Relaxed structures: Fm-3m Pt(100) on P4/nmm BiOBr(001)

10 cells of Pt(100) on 5 of BiOBr(001), with [021] along [120]; the film is strained by −0.2% and −0.2% in the plane and +0.5% along its normal. The learned potential PET-MAD placed the film on the substrate, for up to three pairs of terminations. DFT then relaxed up to 6 Å on each side of the interface, with the rest of the substrate held and the rest of the film rigid, and the same atoms of each slab alone.

The interface (Bi30Br30O30Pt60), relaxed in r2SCAN+rVV10:
150
Lattice="3.9257 7.8514 0 -7.8514 3.9257 0 0 0 48" pbc="T T F"
Br -5.892 3.93 6.9
Br -1.967 3.93 6.9
Br 1.959 3.93 6.9
Br -1.967 7.856 6.9
Br 1.959 7.856 6.9
Bi -0.006 1.962 8.493
Bi -3.932 5.888 8.493
Bi -0.006 5.888 8.493
Bi -3.932 9.814 8.493
Bi -0.006 9.814 8.493
O -0.003 0.003 9.735
O -1.966 1.964 9.734
O -3.929 3.929 9.735
O -0.003 3.929 9.735
O -5.891 5.89 9.734
O -1.966 5.89 9.734
O 1.96 5.89 9.734
O -3.928 7.854 9.735
O -0.003 7.854 9.735
O -1.966 9.815 9.734
Bi -5.891 3.929 10.98
Bi -1.965 3.929 10.98
Bi 1.96 3.929 10.98
Bi -1.966 7.854 10.98
Bi 1.96 7.854 10.98
Br -3.926 1.963 12.521
Br 0 1.963 12.521
Br -3.926 5.889 12.521
Br 0 5.889 12.521
Br -3.926 9.814 12.521
Br -5.889 3.926 15.074
Br -1.963 3.926 15.074
Br 1.963 3.926 15.074
Br -1.963 7.851 15.074
Br 1.963 7.851 15.074
Bi -3.926 1.963 16.622
Bi 0 1.963 16.622
Bi -3.926 5.889 16.622
Bi 0 5.889 16.622
Bi -3.926 9.814 16.622
O 0 0 17.87
O -1.963 1.963 17.87
O -3.926 3.926 17.87
O 0 3.926 17.87
O -5.889 5.889 17.87
O -1.963 5.889 17.87
O 1.963 5.889 17.87
O -3.926 7.851 17.87
O 0 7.851 17.87
O -1.963 9.814 17.87
Bi -5.889 3.926 19.119
Bi -1.963 3.926 19.119
Bi 1.963 3.926 19.119
Bi -1.963 7.851 19.119
Bi 1.963 7.851 19.119
Br -3.926 1.963 20.667
Br 0 1.963 20.667
Br -3.926 5.889 20.667
Br 0 5.889 20.667
Br -3.926 9.814 20.667
Br -5.889 3.926 23.22
Br -1.963 3.926 23.22
Br 1.963 3.926 23.22
Br -1.963 7.851 23.22
Br 1.963 7.851 23.22
Bi -0.006 1.971 24.755
Bi -3.925 5.889 24.754
Bi 0.007 5.88 24.755
Bi -3.916 9.821 24.755
Bi -0.008 9.808 24.755
O -1.967 1.968 25.999
O -7.845 3.931 25.999
O -3.924 3.92 26.001
O 0 3.926 26.014
O -5.894 5.887 26.001
O -1.956 5.889 26.002
O 1.969 5.883 25.999
O -0.004 7.847 25.999
O -3.926 7.858 26.002
O -1.962 9.814 26.014
Bi -5.886 3.944 27.245
Bi -1.982 3.927 27.246
Bi -5.87 7.85 27.245
Bi -1.963 7.832 27.246
Bi 1.963 7.851 27.23
Br -3.927 5.888 28.727
Br -0.021 1.924 28.799
Br 0.029 5.928 28.802
Br -3.962 9.839 28.798
Br 0.042 9.789 28.803
Pt -0.315 1.155 31.273
Pt -3.082 1.625 31.273
Pt 0.374 6.71 31.272
Pt -4.712 10.166 31.272
Pt 0.03 3.932 31.439
Pt -2.701 4.351 31.422
Pt -5.44 4.699 31.422
Pt -2.354 7.089 31.423
Pt -5.091 7.438 31.423
Pt -1.937 9.82 31.439
Pt 1.99 7.856 33.206
Pt -1.55 2.716 33.304
Pt -4.28 3.133 33.338
Pt -7.075 3.548 33.304
Pt 1.607 5.146 33.305
Pt -1.136 5.511 33.338
Pt -6.658 6.278 33.339
Pt -0.72 8.242 33.305
Pt -3.514 8.656 33.339
Pt -3.897 5.894 33.359
Pt -0.374 1.172 35.258
Pt -3.101 1.567 35.258
Pt 0.028 3.931 35.261
Pt -2.716 4.316 35.277
Pt -5.475 4.713 35.277
Pt 0.43 6.69 35.258
Pt -2.319 7.075 35.278
Pt -5.078 7.472 35.278
Pt -1.935 9.82 35.26
Pt -4.693 10.222 35.258
Pt -1.542 2.754 37.215
Pt -4.289 3.146 37.215
Pt -7.037 3.539 37.215
Pt 1.599 5.109 37.215
Pt -1.149 5.502 37.215
Pt -3.897 5.894 37.215
Pt -6.645 6.287 37.215
Pt 1.992 7.857 37.215
Pt -0.756 8.25 37.215
Pt -3.504 8.642 37.215
Pt -0.363 1.183 39.184
Pt -3.111 1.576 39.184
Pt 0.029 3.931 39.184
Pt -2.719 4.324 39.184
Pt -5.466 4.716 39.184
Pt 0.422 6.679 39.184
Pt -2.326 7.072 39.184
Pt -5.074 7.464 39.184
Pt -1.933 9.82 39.184
Pt -4.681 10.212 39.184
Pt -1.54 2.755 41.104
Pt -4.288 3.148 41.104
Pt -7.036 3.54 41.104
Pt 1.601 5.111 41.104
Pt -1.147 5.503 41.104
Pt -3.895 5.896 41.104
Pt -6.643 6.288 41.104
Pt 1.993 7.859 41.104
Pt -0.754 8.251 41.104
Pt -3.502 8.644 41.104

The strained slab of Fm-3m Pt(100) alone (Pt60), relaxed in r2SCAN+rVV10:
60
Lattice="3.9257 7.8514 0 -7.8514 3.9257 0 0 0 23.04" pbc="T T F"
Pt -0.361 1.181 6.679
Pt -3.109 1.574 6.679
Pt 0.032 3.929 6.679
Pt -2.716 4.322 6.679
Pt -5.464 4.715 6.679
Pt 0.424 6.677 6.679
Pt -2.323 7.07 6.679
Pt -5.072 7.462 6.679
Pt -1.931 9.818 6.679
Pt -4.679 10.21 6.679
Pt -1.539 2.751 8.599
Pt -4.287 3.144 8.599
Pt -7.035 3.536 8.599
Pt 1.602 5.106 8.599
Pt -1.146 5.499 8.599
Pt -3.894 5.892 8.599
Pt -6.642 6.284 8.599
Pt 1.994 7.854 8.599
Pt -0.754 8.247 8.599
Pt -3.502 8.64 8.599
Pt -0.362 1.18 10.551
Pt -3.11 1.572 10.551
Pt 0.031 3.928 10.551
Pt -2.717 4.32 10.551
Pt -5.465 4.713 10.552
Pt 0.423 6.676 10.551
Pt -2.325 7.068 10.551
Pt -5.073 7.461 10.551
Pt -1.932 9.816 10.552
Pt -4.68 10.209 10.551
Pt -1.54 2.75 12.502
Pt -4.288 3.142 12.502
Pt -7.036 3.535 12.502
Pt 1.601 5.105 12.502
Pt -1.147 5.498 12.502
Pt -3.895 5.89 12.502
Pt -6.643 6.283 12.502
Pt 1.993 7.853 12.502
Pt -0.755 8.246 12.502
Pt -3.503 8.638 12.502
Pt -0.361 1.179 14.47
Pt -3.109 1.572 14.47
Pt 0.031 3.927 14.47
Pt -2.717 4.32 14.47
Pt -5.465 4.712 14.47
Pt 0.424 6.675 14.47
Pt -2.324 7.068 14.47
Pt -5.072 7.46 14.47
Pt -1.932 9.816 14.47
Pt -4.68 10.208 14.47
Pt -1.538 2.751 16.39
Pt -4.286 3.144 16.39
Pt -7.034 3.537 16.39
Pt 1.603 5.107 16.39
Pt -1.145 5.499 16.39
Pt -3.893 5.892 16.39
Pt -6.641 6.285 16.39
Pt 1.995 7.855 16.39
Pt -0.753 8.247 16.39
Pt -3.501 8.64 16.39
